Relaxed structures from a DFT study of these cases:
- interstitial O in W5Si3 (I4/mcm)
- off-center O on Si's site in W5Si3 (I4/mcm)
- off-center O on W's site in W5Si3 (I4/mcm)

They can include metastable forms and reference structures, such as a clean host or a free molecule. Learned potentials proposed many of the starting structures, and made any amorphous part.

A periodic cell (OSi72W120), relaxed in r2SCAN:
193
Lattice="9.6167 9.6167 0 9.6167 -9.6167 0 0 9.6167 -14.8322" pbc="T T T"
W 12.276 5.535 -14.83
W 5.554 6.953 -14.817
W 15.139 6.967 -14.827
W 10.344 7.468 -14.83
W 7.471 8.897 -14.829
W 17.09 8.897 -14.825
W 11.775 10.331 -14.827
W 2.145 10.363 -14.817
Si 16.041 11.232 -14.829
W 4.088 12.279 -14.829
W 13.705 12.282 -14.825
Si 11.24 12.787 -14.812
Si 7.979 16.048 -14.812
W 12.346 15.085 -14.714
W 10.277 17.154 -14.714
Si 9.595 0.057 -13.566
Si 4.866 4.787 -13.566
W 9.616 4.808 -13.596
Si 14.427 4.812 -13.595
W 4.811 9.62 -13.601
Si 9.62 9.618 -13.595
W 14.425 9.617 -13.594
W 9.594 14.403 -13.578
Si 12.81 1.616 -12.361
Si 8.002 3.194 -12.361
W 12.278 4.088 -12.358
W 16.571 5.533 -12.355
Si 11.231 6.423 -12.363
W 4.084 6.955 -12.36
W 13.699 6.959 -12.357
W 8.896 7.47 -12.358
Si 6.424 8.001 -12.361
Si 16.032 8.002 -12.36
W 2.147 8.893 -12.36
W 11.767 8.89 -12.357
W 7.467 10.342 -12.362
Si 12.81 11.223 -12.36
W 10.342 11.762 -12.355
W 5.534 12.275 -12.362
W 7.457 0.725 -12.338
W 10.345 2.164 -12.345
W 5.533 2.649 -12.338
W 6.973 5.536 -12.345
Si 1.611 6.419 -12.35
W 18.491 7.479 -12.32
Si 7.998 12.806 -12.347
W 12.287 13.683 -12.32
Si 9.617 0.008 -11.11
Si 4.816 4.808 -11.11
W 9.618 4.81 -11.123
Si 14.425 4.809 -11.125
W 4.809 9.617 -11.128
Si 9.618 9.616 -11.125
W 14.425 9.617 -11.12
W 9.62 14.429 -11.117
W 10.344 -2.149 -9.884
W 7.461 -0.723 -9.875
W 11.77 0.725 -9.889
Si 6.423 1.615 -9.876
W 8.889 2.154 -9.883
W 4.086 2.653 -9.875
W 13.702 2.656 -9.892
Si 11.233 3.193 -9.888
W 6.963 4.081 -9.883
W 16.576 4.083 -9.888
W 2.659 5.536 -9.884
W 12.273 5.535 -9.89
Si 8.001 6.425 -9.888
Si 17.618 6.423 -9.881
W 5.533 6.961 -9.889
W 15.151 6.958 -9.886
W 10.344 7.465 -9.89
Si 3.196 8.004 -9.894
Si 12.811 8.003 -9.891
W 7.465 8.894 -9.892
W 11.767 10.342 -9.886
Si 6.423 11.232 -9.894
W 8.891 11.768 -9.888
Si 11.232 12.81 -9.881
W 9.62 4.812 -8.654
Si 14.426 4.807 -8.658
W 4.809 9.617 -8.655
Si 9.615 9.618 -8.658
Si 9.617 -0.001 -8.648
Si 4.808 4.809 -8.648
W 14.424 9.616 -8.65
W 9.618 14.426 -8.648
W 8.893 -2.152 -7.415
Si 6.424 -1.616 -7.415
W 11.768 -0.726 -7.417
W 7.465 0.724 -7.414
Si 3.192 1.616 -7.415
Si 12.812 1.609 -7.417
W 10.345 2.148 -7.425
W 5.533 2.656 -7.414
W 15.149 2.653 -7.424
Si 8.002 3.194 -7.412
W 2.657 4.085 -7.415
W 12.273 4.069 -7.439
W 6.956 5.537 -7.425
W 16.58 5.533 -7.421
Si 1.614 6.423 -7.415
Si 11.233 6.424 -7.416
W 4.082 6.959 -7.417
W 13.702 6.957 -7.425
W 8.877 7.465 -7.439
Si 6.418 8.004 -7.417
W 11.765 8.893 -7.425
W 7.462 10.341 -7.424
W 10.341 11.771 -7.421
Si 8.001 12.809 -7.417
W 9.615 -4.81 -6.179
W 4.803 -0.006 -6.18
Si 9.617 -0.002 -6.182
W 14.425 0 -6.182
Si 4.806 4.809 -6.182
W 9.615 4.806 -6.185
Si 14.441 4.798 -6.194
Si 9.606 9.632 -6.194
W 8.892 2.142 -4.951
Si 11.229 3.186 -4.952
W 6.95 4.084 -4.951
W 12.298 5.507 -5.007
Si 7.994 6.421 -4.952
W 15.151 6.961 -4.959
W 10.316 7.49 -5.007
Si 12.8 7.992 -4.953
W 11.77 10.342 -4.959
Si 8.003 -3.193 -4.943
W 10.342 -2.152 -4.947
Si 12.81 -1.616 -4.943
W 7.463 -0.729 -4.947
W 11.767 0.721 -4.949
Si 6.421 1.612 -4.949
Si 16.042 1.617 -4.937
W 4.079 2.655 -4.947
W 13.706 2.654 -4.947
Si 1.615 3.195 -4.943
W 16.58 4.086 -4.946
W 2.656 5.533 -4.947
W 5.529 6.958 -4.949
W 7.463 8.898 -4.947
W 8.894 11.772 -4.946
W 9.618 -4.807 -3.707
W 4.806 -0.002 -3.713
Si 9.616 -0.006 -3.711
W 14.425 0 -3.71
Si 4.802 4.808 -3.711
W 9.61 4.801 -3.713
Si 14.437 4.807 -3.718
Si 9.615 9.628 -3.718
Si 11.299 6.49 -2.841
W 6.964 -4.088 -2.473
Si 11.234 -3.191 -2.472
W 13.703 -2.662 -2.473
W 8.896 -2.152 -2.471
Si 6.434 -1.615 -2.464
W 11.763 -0.722 -2.473
W 7.463 0.713 -2.48
W 17.083 0.73 -2.466
Si 3.193 1.625 -2.464
Si 12.813 1.6 -2.473
W 10.335 2.144 -2.476
W 0.72 2.155 -2.473
W 5.521 2.655 -2.48
W 15.156 2.658 -2.466
Si 7.975 3.166 -2.526
Si 17.62 3.195 -2.467
W 12.304 4.024 -2.523
W 2.657 4.087 -2.471
W 6.952 5.526 -2.476
W 13.745 6.961 -2.484
W 8.832 7.496 -2.523
Si 6.408 8.005 -2.473
W 11.77 8.937 -2.484
W 9.621 -4.804 -1.235
W 4.813 0.005 -1.239
Si 9.617 0 -1.235
W 14.424 -0.001 -1.234
Si 4.808 4.809 -1.235
W 9.562 4.754 -1.247
Si 14.413 4.812 -1.234
O 10.989 6.181 -1.162
Si 9.62 9.605 -1.234
W 8.896 -7.46 -0.007
Si 11.235 -6.416 0
W 6.965 -5.529 -0.007
Si 8.009 -3.19 0
Si 3.204 -1.605 -0.005
Si 12.808 -1.617 0.001
Si 6.432 1.624 -0.007
W 8.909 2.152 -0.007
W 6.961 4.101 -0.007

A periodic cell (OSi72W120), relaxed in r2SCAN:
193
Lattice="9.6167 9.6167 0 9.6167 -9.6167 0 0 9.6167 -14.8322" pbc="T T T"
Si 11.226 3.199 -14.819
Si 3.194 8.003 -14.829
Si 12.747 8.04 -14.807
W 2.138 10.349 -14.827
Si 6.422 11.231 -14.829
Si 16.002 11.295 -14.807
W 4.076 12.287 -14.827
Si 11.252 12.79 -14.753
O 16.762 7.28 -14.189
Si 9.591 -0.032 -13.589
Si 4.812 4.808 -13.594
W 9.608 4.817 -13.597
Si 14.457 4.834 -13.589
W 4.807 9.618 -13.595
Si 9.617 9.613 -13.594
W 14.461 9.581 -13.573
W 9.6 14.441 -13.599
Si 12.805 1.621 -12.373
W 10.331 2.139 -12.375
Si 7.997 3.177 -12.367
W 12.286 4.094 -12.375
W 6.961 5.532 -12.353
Si 1.629 6.418 -12.379
Si 11.248 6.428 -12.367
W 4.09 6.959 -12.359
W 8.893 7.464 -12.353
Si 6.425 8 -12.366
W 2.158 8.893 -12.35
W 7.466 10.335 -12.359
Si 12.811 11.231 -12.404
W 10.338 11.763 -12.351
W 5.532 12.267 -12.35
Si 8.007 12.796 -12.379
W 12.279 13.704 -12.351
W 7.457 0.679 -12.34
W 5.526 2.664 -12.348
W 16.594 5.494 -12.252
W 13.746 6.968 -12.34
W 18.547 7.448 -12.252
W 11.761 8.899 -12.348
Si 16.053 7.989 -12.056
Si 9.622 0.004 -11.11
Si 4.809 4.808 -11.119
W 9.622 4.804 -11.13
Si 14.421 4.803 -11.11
W 4.812 9.613 -11.126
Si 9.617 9.616 -11.119
W 14.388 9.654 -11.105
W 9.625 14.416 -11.119
W 10.354 -2.155 -9.866
W 11.774 0.721 -9.888
Si 6.424 1.619 -9.892
W 8.897 2.152 -9.887
W 4.078 2.662 -9.87
W 13.704 2.651 -9.888
Si 11.235 3.19 -9.907
W 6.96 4.081 -9.887
W 16.581 4.071 -9.866
W 2.659 5.535 -9.882
W 12.273 5.528 -9.887
Si 8.007 6.418 -9.895
Si 17.611 6.431 -9.86
W 5.539 6.958 -9.886
W 10.344 7.465 -9.887
Si 3.2 8 -9.891
Si 12.806 8.001 -9.892
W 7.467 8.886 -9.886
W 11.763 10.347 -9.87
Si 6.425 11.225 -9.891
W 8.89 11.766 -9.882
Si 11.232 12.81 -9.878
W 7.471 -0.702 -9.819
W 15.127 6.954 -9.819
Si 4.812 4.809 -8.652
W 9.621 4.804 -8.659
W 4.808 9.617 -8.656
Si 9.616 9.614 -8.652
W 9.614 14.428 -8.654
Si 9.629 0.007 -8.64
Si 14.418 4.796 -8.64
W 14.419 9.623 -8.64
W 8.891 -2.151 -7.405
Si 6.421 -1.613 -7.393
W 11.772 -0.726 -7.415
W 7.465 0.737 -7.393
Si 3.193 1.616 -7.408
Si 12.813 1.612 -7.421
W 10.345 2.154 -7.413
W 5.537 2.657 -7.412
W 15.151 2.653 -7.415
Si 8.004 3.196 -7.421
W 2.657 4.081 -7.416
W 12.271 4.08 -7.413
W 6.962 5.532 -7.42
W 16.576 5.534 -7.405
Si 1.616 6.421 -7.416
Si 11.229 6.421 -7.421
W 4.084 6.957 -7.42
W 13.688 6.96 -7.393
W 8.893 7.463 -7.42
Si 6.425 8 -7.425
W 11.768 8.888 -7.412
W 7.468 10.342 -7.42
W 10.344 11.768 -7.416
Si 8.004 12.809 -7.416
W 9.615 -4.806 -6.181
W 4.808 0 -6.171
Si 9.617 0 -6.178
W 14.431 -0.005 -6.184
Si 4.81 4.806 -6.185
W 9.617 4.808 -6.189
Si 14.425 4.808 -6.178
Si 9.619 9.615 -6.185
Si 12.81 -1.613 -4.958
W 11.772 0.728 -4.959
Si 16.038 1.615 -4.958
W 13.697 2.653 -4.959
W 6.964 4.077 -4.958
W 2.654 5.533 -4.959
W 5.545 6.955 -4.96
W 10.348 7.461 -4.958
W 7.47 8.88 -4.96
W 8.892 11.771 -4.959
Si 8.001 -3.193 -4.941
W 10.344 -2.152 -4.949
W 7.464 -0.724 -4.938
Si 6.42 1.616 -4.939
W 8.89 2.148 -4.948
W 4.08 2.656 -4.947
Si 1.613 3.195 -4.943
Si 11.232 3.193 -4.949
W 16.577 4.082 -4.949
W 12.277 5.535 -4.948
Si 8.007 6.418 -4.947
W 15.149 6.961 -4.938
Si 12.81 8.005 -4.939
W 11.769 10.346 -4.947
W 9.616 -4.808 -3.712
W 4.806 0.002 -3.703
Si 9.615 -0.004 -3.715
W 14.43 -0.005 -3.709
Si 4.809 4.803 -3.72
W 9.622 4.803 -3.719
Si 14.429 4.81 -3.715
Si 9.622 9.616 -3.72
W 13.664 -2.653 -2.551
W 17.078 0.761 -2.551
W 6.956 -4.077 -2.48
Si 11.215 -3.189 -2.475
W 8.885 -2.148 -2.48
Si 6.418 -1.61 -2.462
W 11.762 -0.721 -2.493
W 7.468 0.726 -2.474
Si 3.189 1.619 -2.461
Si 12.805 1.62 -2.494
W 10.345 2.132 -2.5
W 0.717 2.159 -2.483
W 5.532 2.653 -2.481
W 15.146 2.663 -2.493
Si 8.003 3.189 -2.471
Si 17.615 3.21 -2.475
W 2.649 4.092 -2.483
W 12.293 4.08 -2.5
W 6.962 5.52 -2.463
Si 11.236 6.422 -2.471
W 13.699 6.957 -2.474
W 8.905 7.463 -2.463
Si 6.423 8.003 -2.476
W 11.772 8.893 -2.481
W 9.72 4.705 -1.258
Si 4.786 4.789 -1.26
Si 9.636 9.639 -1.26
W 9.614 -4.805 -1.236
W 4.805 0.003 -1.232
Si 9.617 0 -1.24
W 14.404 0.022 -1.239
Si 14.426 4.808 -1.24
Si 8.135 6.29 -0.252
W 14.928 -2.652 -0.143
W 17.077 -0.503 -0.143
W 8.869 -7.475 -0.017
W 6.964 -5.512 -0.003
W 12.283 -4.061 -0.017
Si 7.994 -3.186 -0.003
W 5.528 -2.658 0
W 10.32 -2.156 -0.003
W 7.466 -0.72 0
W 11.763 0.724 -0.005
W 8.909 2.145 -0.006
W 13.701 2.663 -0.005
W 6.936 4.063 -0.003
W 12.28 5.516 -0.006
W 10.362 7.489 -0.003

A periodic cell (OSi71W120), relaxed in r2SCAN:
192
Lattice="9.6167 9.6167 0 9.6167 -9.6167 0 0 9.6167 -14.8322" pbc="T T T"
W 8.866 2.17 -14.774
Si 11.239 3.205 -14.774
W 6.951 4.084 -14.826
W 12.272 5.541 -14.822
Si 7.99 6.432 -14.824
W 5.526 6.967 -14.828
Si 12.807 8.003 -14.827
W 17.054 8.889 -14.786
W 2.141 10.319 -14.777
W 4.085 12.274 -14.82
W 10.329 17.085 -14.81
Si 9.602 0.001 -13.582
Si 4.802 4.814 -13.602
W 9.611 4.827 -13.584
Si 14.429 4.809 -13.593
W 4.799 9.605 -13.599
Si 9.615 9.62 -13.6
W 14.418 9.623 -13.598
W 9.61 14.429 -13.598
Si 12.811 1.616 -12.357
W 5.531 2.66 -12.363
Si 7.999 3.202 -12.354
W 6.953 5.539 -12.355
W 16.577 5.534 -12.361
Si 1.612 6.422 -12.371
Si 11.233 6.425 -12.354
W 4.075 6.965 -12.368
W 13.702 6.958 -12.357
W 8.889 7.469 -12.362
Si 6.419 8.003 -12.361
Si 16.037 8.001 -12.36
W 11.768 8.892 -12.364
W 7.462 10.344 -12.365
Si 12.807 11.236 -12.364
W 10.338 11.769 -12.368
W 5.538 12.269 -12.353
Si 8.002 12.813 -12.36
W 12.272 13.704 -12.365
W 7.459 0.731 -12.341
W 10.346 2.157 -12.343
W 12.278 4.088 -12.349
W 18.507 7.46 -12.347
W 2.149 8.889 -12.344
Si 9.617 0 -11.116
Si 4.804 4.815 -11.129
W 9.616 4.808 -11.117
Si 14.432 4.804 -11.12
W 4.807 9.62 -11.126
Si 9.616 9.617 -11.132
W 14.425 9.616 -11.131
W 9.62 14.424 -11.123
W 10.344 -2.155 -9.884
W 7.469 -0.728 -9.887
W 11.769 0.721 -9.881
Si 6.425 1.617 -9.894
W 8.892 2.151 -9.885
W 4.088 2.661 -9.9
W 13.704 2.655 -9.883
Si 11.236 3.19 -9.885
W 6.958 4.085 -9.891
W 16.582 4.075 -9.88
W 2.652 5.538 -9.895
W 12.277 5.531 -9.885
Si 8.001 6.42 -9.888
Si 17.619 6.419 -9.887
W 5.534 6.96 -9.887
W 15.156 6.953 -9.893
W 10.348 7.459 -9.908
Si 3.197 8.002 -9.888
Si 12.819 7.999 -9.895
W 7.46 8.89 -9.902
W 11.774 10.346 -9.906
Si 6.422 11.229 -9.877
W 8.889 11.766 -9.905
Si 11.233 12.811 -9.891
Si 4.809 4.812 -8.655
W 9.623 4.801 -8.651
W 4.812 9.61 -8.65
Si 9.618 9.602 -8.667
W 14.444 9.611 -8.664
Si 9.62 -0.002 -8.649
Si 14.431 4.802 -8.647
W 9.605 14.416 -8.649
W 8.889 7.437 -7.462
W 11.787 8.866 -7.474
Si 12.821 11.239 -7.475
W 10.319 11.758 -7.472
Si 11.229 -3.203 -7.402
W 8.898 -2.153 -7.416
W 11.77 -0.728 -7.411
W 7.47 0.721 -7.415
Si 12.817 1.612 -7.416
W 10.345 2.147 -7.411
W 5.541 2.656 -7.426
W 15.165 2.651 -7.406
Si 8.003 3.19 -7.422
W 2.657 4.085 -7.429
W 12.281 4.078 -7.415
W 6.957 5.533 -7.412
W 16.583 5.526 -7.42
Si 11.234 6.409 -7.396
W 4.083 6.961 -7.417
W 13.701 6.951 -7.422
Si 6.428 7.998 -7.385
Si 16.049 7.99 -7.424
W 7.469 10.329 -7.439
Si 17.622 3.171 -7.346
W 9.599 -4.82 -6.174
W 4.816 -0.021 -6.196
Si 9.62 -0.005 -6.176
W 14.437 0.009 -6.176
Si 4.81 4.808 -6.181
W 9.608 4.805 -6.177
Si 14.442 4.801 -6.172
Si 9.595 9.552 -6.203
W 11.804 10.336 -5.171
W 4.068 2.65 -4.96
Si 1.644 3.232 -5.037
W 15.148 6.966 -4.953
W 10.31 7.445 -4.963
Si 7.999 -3.208 -4.925
W 10.329 -2.158 -4.939
Si 12.81 -1.609 -4.947
W 7.464 -0.726 -4.942
W 11.77 0.725 -4.941
Si 6.421 1.614 -4.949
Si 16.104 1.61 -4.928
W 8.899 2.149 -4.943
W 13.713 2.65 -4.942
Si 11.241 3.197 -4.947
W 6.961 4.077 -4.945
W 16.6 4.058 -4.929
W 12.277 5.541 -4.942
W 2.676 5.551 -4.943
Si 7.998 6.43 -4.919
W 5.546 6.973 -4.938
Si 12.783 8.003 -4.906
W 7.511 8.912 -4.911
W 9.029 11.626 -4.843
W 9.641 -4.838 -3.696
W 4.779 0.024 -3.72
Si 9.617 0 -3.708
W 14.426 0.005 -3.71
Si 4.807 4.807 -3.708
W 9.622 4.809 -3.706
Si 14.432 4.815 -3.708
O 10.437 10.437 -3.708
W 11.626 9.029 -2.573
W 6.966 -4.086 -2.463
Si 11.23 -3.196 -2.467
W 13.694 -2.656 -2.471
W 8.891 -2.152 -2.474
Si 6.408 -1.618 -2.491
W 11.766 -0.718 -2.473
W 7.458 0.712 -2.477
W 17.061 0.694 -2.453
Si 12.813 1.624 -2.469
W 10.342 2.154 -2.475
W 5.551 2.676 -2.473
W 15.158 2.661 -2.474
Si 8.007 3.194 -2.469
Si 17.62 3.167 -2.511
W 2.65 4.068 -2.457
W 12.267 4.096 -2.474
W 6.973 5.546 -2.478
Si 11.226 6.487 -2.489
W 13.675 6.984 -2.487
W 8.912 7.511 -2.505
Si 6.43 7.998 -2.497
Si 3.232 1.644 -2.379
W 10.336 -7.429 -2.245
W 9.596 -4.801 -1.22
W 4.797 -0.018 -1.242
Si 9.612 0.003 -1.24
W 14.422 -0.009 -1.239
Si 4.808 4.81 -1.235
W 9.626 4.82 -1.24
Si 14.417 4.825 -1.244
Si 9.552 9.595 -1.213
Si 3.171 -1.611 -0.07
W 15.15 -2.66 -0.004
W 10.338 -2.146 -0.001
W 7.464 -0.718 0
W 11.763 0.728 -0.006
Si 6.414 1.612 -0.014
Si 16.026 1.618 -0.021
W 8.889 2.153 -0.005
W 13.694 2.664 -0.001
Si 11.229 3.2 0
W 6.961 4.083 0.001
W 12.268 5.549 -0.01
Si 7.998 6.428 -0.031

A periodic cell (OSi71W120), relaxed in r2SCAN:
192
Lattice="9.6167 9.6167 0 9.6167 -9.6167 0 0 9.6167 -14.8322" pbc="T T T"
W 12.261 5.531 -14.827
W 15.126 6.967 -14.83
W 7.476 8.871 -14.814
W 11.777 10.321 -14.82
Si 6.465 11.211 -14.812
Si 16.039 11.23 -14.83
W 6.889 13.702 -14.775
Si 7.974 16.031 -14.789
W 8.962 11.718 -14.741
Si 9.614 -0.01 -13.604
Si 4.799 4.806 -13.6
W 9.617 4.803 -13.601
Si 14.396 4.809 -13.581
W 4.807 9.61 -13.598
Si 9.622 9.598 -13.578
W 14.423 9.615 -13.594
W 9.615 14.405 -13.628
W 7.467 0.721 -12.358
Si 12.813 1.613 -12.371
W 10.341 2.143 -12.367
W 5.532 2.656 -12.359
Si 8.001 3.19 -12.364
W 12.269 4.078 -12.356
W 6.956 5.528 -12.365
Si 1.605 6.414 -12.367
Si 11.234 6.422 -12.364
W 4.07 6.952 -12.365
W 8.893 7.456 -12.354
W 18.506 7.461 -12.361
Si 6.419 7.993 -12.362
Si 16.039 8.006 -12.356
W 2.146 8.888 -12.374
W 11.77 8.893 -12.351
Si 12.817 11.228 -12.354
W 5.535 12.272 -12.37
Si 7.996 12.804 -12.391
W 12.271 13.691 -12.357
W 16.561 5.551 -12.307
W 13.705 6.961 -12.345
W 7.458 10.329 -12.333
W 10.358 11.756 -12.322
Si 9.616 -0.004 -11.129
Si 4.805 4.807 -11.127
W 9.619 4.804 -11.132
Si 14.42 4.808 -11.114
W 4.798 9.608 -11.126
Si 9.616 9.611 -11.114
W 14.425 9.616 -11.118
W 9.612 14.411 -11.144
W 10.336 -2.154 -9.893
W 7.466 -0.723 -9.885
W 11.766 0.721 -9.897
Si 6.422 1.615 -9.886
W 8.891 2.149 -9.897
W 4.084 2.658 -9.886
W 13.698 2.658 -9.889
Si 11.232 3.191 -9.891
W 6.959 4.08 -9.893
W 16.575 4.076 -9.883
W 2.653 5.533 -9.889
W 12.273 5.535 -9.887
Si 8.001 6.421 -9.898
Si 17.617 6.421 -9.894
W 5.531 6.958 -9.895
W 15.15 6.967 -9.866
W 10.343 7.466 -9.886
Si 3.188 7.999 -9.885
Si 12.811 8.003 -9.887
W 7.463 8.887 -9.88
W 11.772 10.343 -9.878
Si 6.417 11.227 -9.898
W 8.887 11.77 -9.883
Si 11.232 12.811 -9.881
Si 9.617 0.001 -8.655
Si 4.809 4.809 -8.654
W 9.613 4.809 -8.662
W 4.805 9.618 -8.653
W 9.615 14.428 -8.66
Si 14.429 4.811 -8.649
Si 9.619 9.622 -8.649
W 14.426 9.621 -8.643
Si 11.234 -3.191 -7.413
W 8.899 -2.147 -7.416
Si 6.428 -1.61 -7.406
W 11.764 -0.72 -7.418
W 7.468 0.731 -7.419
Si 3.202 1.621 -7.397
Si 12.812 1.618 -7.421
W 10.346 2.153 -7.437
W 5.537 2.658 -7.415
W 15.154 2.659 -7.419
Si 8.009 3.2 -7.412
W 2.66 4.084 -7.416
W 12.279 4.086 -7.421
W 16.581 5.538 -7.412
W 6.959 5.55 -7.439
Si 11.237 6.43 -7.435
W 4.082 6.962 -7.421
W 13.701 6.967 -7.411
W 8.895 7.472 -7.423
Si 6.423 8.009 -7.418
W 11.774 8.899 -7.408
W 7.467 10.349 -7.419
W 10.347 11.77 -7.412
Si 8.007 12.816 -7.415
W 9.623 -4.804 -6.183
W 4.827 0.017 -6.167
Si 9.611 0.018 -6.179
W 14.424 0.001 -6.182
Si 4.806 4.81 -6.184
W 9.631 4.82 -6.199
Si 14.428 4.814 -6.18
Si 9.619 9.621 -6.179
W 7.472 -0.716 -4.952
W 11.765 0.726 -4.962
Si 11.253 3.194 -4.971
W 6.977 4.116 -5.01
W 12.272 5.544 -4.955
Si 8.009 6.436 -4.968
W 10.346 7.466 -4.952
Si 8.009 -3.19 -4.937
W 10.342 -2.139 -4.94
Si 12.811 -1.611 -4.938
Si 6.468 1.643 -4.88
Si 16.045 1.619 -4.947
W 8.922 2.194 -4.93
W 4.115 2.658 -4.899
W 13.709 2.659 -4.949
Si 1.632 3.195 -4.943
W 16.578 4.085 -4.946
W 2.662 5.543 -4.947
W 5.541 6.963 -4.943
W 15.156 6.964 -4.939
Si 12.822 8.013 -4.94
W 7.464 8.903 -4.949
W 11.773 10.343 -4.94
W 8.9 11.774 -4.946
W 9.625 -4.809 -3.711
W 4.829 0.022 -3.696
Si 9.61 0.028 -3.705
W 14.415 0.018 -3.71
Si 4.825 4.799 -3.72
W 9.618 4.783 -3.74
Si 14.419 4.815 -3.71
Si 9.617 9.615 -3.712
W 6.966 -4.087 -2.475
Si 11.246 -3.196 -2.476
W 13.719 -2.659 -2.486
W 8.899 -2.147 -2.471
Si 6.41 -1.642 -2.472
Si 16.027 -1.585 -2.467
W 11.756 -0.715 -2.48
W 7.444 0.636 -2.456
W 17.085 0.734 -2.475
Si 3.222 1.626 -2.473
Si 12.787 1.621 -2.475
W 0.728 2.146 -2.474
W 10.314 2.186 -2.477
W 15.141 2.662 -2.474
Si 17.62 3.194 -2.476
W 2.676 4.067 -2.479
W 12.26 4.089 -2.473
W 6.982 5.52 -2.529
W 13.667 6.962 -2.474
W 8.86 7.471 -2.495
W 11.771 8.887 -2.475
W 5.744 2.688 -2.436
Si 11.17 6.385 -2.409
O 7.545 3.717 -1.856
W 9.451 4.646 -1.295
W 9.625 -4.814 -1.242
W 4.814 -0.002 -1.23
Si 9.619 0.016 -1.233
W 14.417 0.008 -1.235
Si 4.782 4.827 -1.23
Si 14.421 4.811 -1.24
Si 9.613 9.61 -1.242
W 8.893 -7.471 -0.002
Si 11.236 -6.433 -0.004
W 6.955 -5.539 -0.001
Si 8.001 -3.206 -0.01
W 5.527 -2.66 -0.003
W 10.339 -2.153 -0.006
Si 3.176 -1.63 -0.003
Si 12.806 -1.62 -0.003
W 17.078 -0.724 -0.003
W 2.151 0.71 -0.005
W 4.085 2.646 -0.038
W 13.699 2.657 -0.004
Si 11.237 3.184 -0.023
W 12.248 5.515 -0.015
W 10.298 7.43 -0.032
